Relaxed structures: P4/nmm LaCuOSe(102) on P63/mmc WS2(0001)

2 cells of LaCuOSe(102) on 11 of WS2(0001), with [010] along [5-4-10]; the film is strained by +4.4% and −5.0% in the plane and +0.6% along its normal. The learned potential PET-MAD placed the film on the substrate, for up to three pairs of terminations. DFT then relaxed up to 6 Å on each side of the interface, with the rest of the substrate held and the rest of the film rigid, and the same atoms of each slab alone.

The interface (28 Cu, 28 La, 28 O, 88 S, 28 Se and 44 W atoms), relaxed in r2SCAN+rVV10:
244
Lattice="-1.5837 8.2292 0 -11.0859 -2.7431 0 0 0 57.6" pbc="T T F"
S -9.501 -1.83 7.105
S -11.085 0.913 7.105
S -7.917 0.913 7.105
S -4.75 0.913 7.105
S -1.583 0.913 7.105
S -9.501 3.656 7.105
S -6.334 3.656 7.105
S -3.166 3.656 7.105
S -7.917 6.399 7.105
S -4.75 6.399 7.105
S -1.583 6.399 7.105
W -11.086 -0.916 8.667
W -7.919 -0.916 8.667
W -4.752 -0.916 8.667
W -9.503 1.827 8.667
W -6.335 1.827 8.667
W -3.168 1.827 8.667
W -11.086 4.57 8.667
W -7.919 4.57 8.667
W -4.752 4.57 8.667
W -1.584 4.57 8.667
W -3.168 7.313 8.667
S -9.502 -1.829 10.229
S -11.086 0.914 10.229
S -7.918 0.914 10.229
S -4.751 0.914 10.229
S -1.584 0.914 10.229
S -9.502 3.657 10.229
S -6.335 3.657 10.229
S -3.167 3.657 10.229
S -7.918 6.4 10.229
S -4.751 6.4 10.229
S -1.584 6.4 10.229
S -11.086 -0.914 13.282
S -7.919 -0.914 13.282
S -4.751 -0.914 13.282
S -9.502 1.829 13.282
S -6.335 1.829 13.282
S -3.167 1.829 13.282
S -11.086 4.572 13.282
S -7.919 4.572 13.282
S -4.751 4.572 13.282
S -1.584 4.572 13.282
S -3.167 7.315 13.282
W -9.502 -1.829 14.843
W -11.086 0.914 14.843
W -7.919 0.914 14.843
W -4.751 0.914 14.843
W -1.584 0.914 14.843
W -9.502 3.657 14.843
W -6.335 3.657 14.843
W -3.167 3.657 14.843
W -7.919 6.4 14.843
W -4.751 6.4 14.843
W -1.584 6.4 14.843
S -11.086 -0.914 16.405
S -7.919 -0.914 16.405
S -4.751 -0.914 16.405
S -9.502 1.829 16.405
S -6.335 1.829 16.405
S -3.167 1.829 16.405
S -11.086 4.572 16.405
S -7.919 4.572 16.405
S -4.751 4.572 16.405
S -1.584 4.572 16.405
S -3.167 7.315 16.405
S -9.502 -1.829 19.491
S -11.086 0.914 19.491
S -7.919 0.914 19.491
S -4.751 0.914 19.491
S -1.584 0.914 19.491
S -9.502 3.657 19.491
S -6.335 3.657 19.491
S -3.167 3.657 19.491
S -7.919 6.4 19.491
S -4.751 6.4 19.491
S -1.584 6.4 19.491
W -11.086 -0.914 21.053
W -7.919 -0.914 21.053
W -4.751 -0.914 21.053
W -9.502 1.829 21.053
W -6.335 1.829 21.053
W -3.167 1.829 21.053
W -11.086 4.572 21.053
W -7.919 4.572 21.053
W -4.751 4.572 21.053
W -1.584 4.572 21.053
W -3.167 7.315 21.053
S -9.502 -1.829 22.615
S -11.086 0.914 22.615
S -7.919 0.914 22.615
S -4.751 0.914 22.615
S -1.584 0.914 22.615
S -9.502 3.657 22.615
S -6.335 3.657 22.615
S -3.167 3.657 22.615
S -7.919 6.4 22.615
S -4.751 6.4 22.615
S -1.584 6.4 22.615
S -11.091 -0.937 25.684
S -7.92 -0.93 25.672
S -4.743 -0.929 25.675
S -9.51 1.828 25.659
S -6.326 1.823 25.651
S -3.148 1.822 25.681
S -11.1 4.562 25.697
S -7.915 4.567 25.674
S -4.739 4.575 25.682
S -1.594 4.576 25.681
S -3.17 7.307 25.709
W -9.499 -1.831 27.249
W -11.091 0.905 27.22
W -7.917 0.913 27.215
W -4.747 0.912 27.222
W -9.498 3.648 27.236
W -6.323 3.644 27.226
W -3.166 3.647 27.249
W -7.916 6.396 27.241
W -1.584 0.902 27.269
W -4.754 6.395 27.264
W -1.597 6.389 27.27
S -11.073 -0.908 28.814
S -7.91 -0.894 28.799
S -4.767 -0.899 28.797
S -9.508 1.816 28.778
S -6.335 1.815 28.779
S -3.175 1.819 28.816
S -1.577 4.544 28.808
S -11.079 4.559 28.812
S -7.895 4.551 28.792
S -4.755 4.556 28.819
S -3.186 7.304 28.874
Cu -3.403 7.258 31.224
O -8.059 1.577 31.423
O -8.878 5.693 31.419
Se -4.868 2.387 31.788
Cu -2.618 3.143 31.809
Se -5.62 6.464 31.822
La -10.237 1.135 31.999
La -11.03 5.25 32.023
La -6.841 -0.308 32.05
La -7.632 3.82 32.073
Se -1.217 1.222 32.167
Se -2.008 5.431 32.194
O -9.017 -0.753 32.747
O -9.805 3.35 32.748
Cu -3.541 0.515 32.807
Cu -4.342 4.665 32.906
Cu -5.146 2.53 34.204
Cu -5.925 6.65 34.23
O -10.697 1.004 34.274
O -11.479 5.122 34.301
Se -8.214 5.862 34.747
Se -7.43 1.743 34.752
La -2.612 7.375 34.927
La -1.813 3.262 34.952
La -9.451 -0.877 35.101
La -10.246 3.229 35.1
Se -3.831 0.636 35.296
Se -4.624 4.737 35.343
O -0.551 1.383 35.747
O -1.344 5.495 35.749
Cu -6.108 -0.155 35.801
Cu -6.911 3.953 35.798
Cu -7.765 1.831 37.199
Cu -8.557 5.946 37.199
O -2.26 3.122 37.256
O -3.052 7.237 37.256
Se -10.071 1.165 37.721
Se -10.863 5.28 37.721
La -4.43 2.61 37.922
La -5.222 6.725 37.922
La -1.002 1.25 38.061
La -1.793 5.364 38.061
Se -6.448 -0.041 38.261
Se -7.24 4.073 38.261
O -3.174 0.737 38.728
O -3.966 4.852 38.728
Cu -8.757 -0.701 38.783
Cu -9.548 3.413 38.783
Cu -10.319 1.199 40.186
O -4.814 2.49 40.243
Cu -11.11 5.314 40.186
O -5.606 6.605 40.243
Se -1.538 3.276 40.708
Se -2.33 7.391 40.708
La -6.983 1.978 40.909
La -7.775 6.093 40.909
La -3.555 0.618 41.048
La -4.347 4.732 41.048
Se -9.002 -0.673 41.247
Se -9.794 3.441 41.247
O -5.727 0.105 41.714
O -6.519 4.22 41.714
Cu -11.31 -1.333 41.769
Cu -12.102 2.782 41.769
O -7.367 1.858 43.229
Cu -1.786 3.311 43.172
O -8.159 5.973 43.229
Cu -2.578 7.425 43.172
Se -4.092 2.645 43.694
Se -4.884 6.759 43.694
La -9.537 1.346 43.895
La -10.329 5.461 43.895
La -6.108 -0.014 44.034
La -6.9 4.1 44.034
Se -0.469 1.438 44.233
Se -1.261 5.553 44.233
O -8.281 -0.526 44.7
O -9.073 3.588 44.7
Cu -2.778 0.778 44.755
Cu -3.569 4.893 44.755
O -10.008 1.211 46.191
Cu -4.45 2.71 46.151
O -10.8 5.325 46.191
Cu -5.242 6.824 46.151
Se -6.741 1.961 46.676
Se -7.533 6.076 46.676
La -1.123 3.468 46.79
La -1.915 7.583 46.79
La -8.755 -0.675 46.986
La -9.547 3.439 46.986
Se -3.162 0.812 47.199
Se -3.954 4.927 47.199
O -10.97 -1.161 47.611
O -11.762 2.953 47.611
Cu -5.463 0.077 47.812
Cu -6.255 4.191 47.812
Cu -6.965 1.976 49.133
O -1.55 3.35 49.133
Cu -7.757 6.09 49.133
O -2.341 7.464 49.133
Se -9.395 1.35 49.834
Se -10.187 5.464 49.834
La -0.318 1.459 49.864
La -3.698 2.887 49.865
La -1.11 5.574 49.864
La -4.49 7.002 49.865
Cu -7.883 -0.493 50.09
Cu -8.675 3.621 50.09
Se -5.63 0.189 50.266
Se -6.422 4.303 50.266
O -2.445 1.017 50.568
O -3.237 5.132 50.568

The strained slab of P4/nmm LaCuOSe(102) alone (28 Cu, 28 La, 28 O and 28 Se atoms), relaxed in r2SCAN+rVV10:
112
Lattice="-1.5837 8.2292 0 -11.0859 -2.7431 0 0 0 33.6" pbc="T T F"
O -8.151 1.551 7.155
O -8.942 5.665 7.155
Se -4.939 2.363 7.469
Se -5.73 6.479 7.469
Cu -2.713 3.079 7.705
Cu -3.504 7.194 7.704
La -6.88 -0.307 7.86
La -10.265 1.111 7.892
La -7.672 3.807 7.86
La -11.057 5.226 7.892
Se -1.193 1.231 7.953
Se -1.984 5.345 7.953
O -9.018 -0.774 8.609
O -9.81 3.341 8.609
Cu -3.615 0.622 8.652
Cu -4.405 4.74 8.652
Cu -5.114 2.532 9.902
Cu -5.907 6.645 9.902
O -10.683 0.993 10.149
O -11.475 5.107 10.149
Se -7.413 1.741 10.562
Se -8.205 5.855 10.562
La -1.82 3.248 10.782
La -2.611 7.362 10.782
La -9.441 -0.892 10.963
La -10.233 3.223 10.963
Se -3.844 0.609 11.104
Se -4.636 4.723 11.104
Cu -6.119 -0.168 11.617
O -0.556 1.367 11.585
Cu -6.912 3.947 11.617
O -1.348 5.482 11.585
Cu -7.787 1.811 13.023
Cu -8.579 5.926 13.023
O -2.282 3.102 13.08
O -3.074 7.216 13.08
Se -10.092 1.145 13.545
Se -10.884 5.26 13.545
La -4.451 2.59 13.746
La -5.243 6.705 13.746
La -1.023 1.229 13.885
La -1.815 5.344 13.885
Se -6.47 -0.061 14.084
Se -7.262 4.053 14.084
Cu -8.778 -0.721 14.606
O -3.195 0.717 14.552
Cu -9.57 3.393 14.606
O -3.987 4.832 14.552
Cu -10.34 1.179 16.009
Cu -11.132 5.294 16.009
O -4.836 2.47 16.066
O -5.627 6.585 16.066
Se -1.56 3.256 16.531
Se -2.352 7.371 16.531
La -7.005 1.958 16.732
La -7.797 6.073 16.732
La -3.577 0.598 16.871
La -4.368 4.712 16.871
Se -9.024 -0.693 17.07
Se -9.815 3.421 17.07
O -5.749 0.085 17.538
O -6.541 4.2 17.538
Cu -11.332 -1.353 17.592
Cu -12.124 2.761 17.592
Cu -1.808 3.29 18.995
Cu -2.6 7.405 18.995
O -7.389 1.838 19.052
O -8.181 5.953 19.052
Se -4.113 2.625 19.517
Se -4.905 6.739 19.517
La -9.558 1.326 19.718
La -10.35 5.441 19.718
La -6.13 -0.034 19.857
La -6.922 4.08 19.857
Se -0.491 1.418 20.057
Se -1.283 5.533 20.057
O -8.302 -0.547 20.524
O -9.094 3.568 20.524
Cu -2.799 0.758 20.579
Cu -3.591 4.873 20.579
O -10.029 1.19 22.014
Cu -4.472 2.69 21.975
O -10.821 5.305 22.014
Cu -5.264 6.804 21.975
Se -6.762 1.941 22.5
Se -7.554 6.056 22.5
La -1.145 3.448 22.613
La -1.937 7.562 22.613
La -8.777 -0.695 22.81
La -9.569 3.419 22.81
Se -3.184 0.792 23.023
Se -3.976 4.907 23.023
O -10.992 -1.181 23.434
O -11.783 2.933 23.434
Cu -5.485 0.056 23.636
Cu -6.276 4.171 23.636
Cu -6.986 1.956 24.956
O -1.571 3.329 24.957
Cu -7.778 6.07 24.956
O -2.363 7.444 24.957
Se -9.417 1.33 25.657
La -0.34 1.439 25.688
La -3.72 2.867 25.689
Se -10.209 5.444 25.657
La -1.131 5.554 25.688
La -4.511 6.982 25.689
Cu -7.905 -0.513 25.914
Cu -8.697 3.601 25.914
Se -5.652 0.168 26.089
Se -6.444 4.283 26.089
O -2.467 0.997 26.392
O -3.259 5.111 26.392
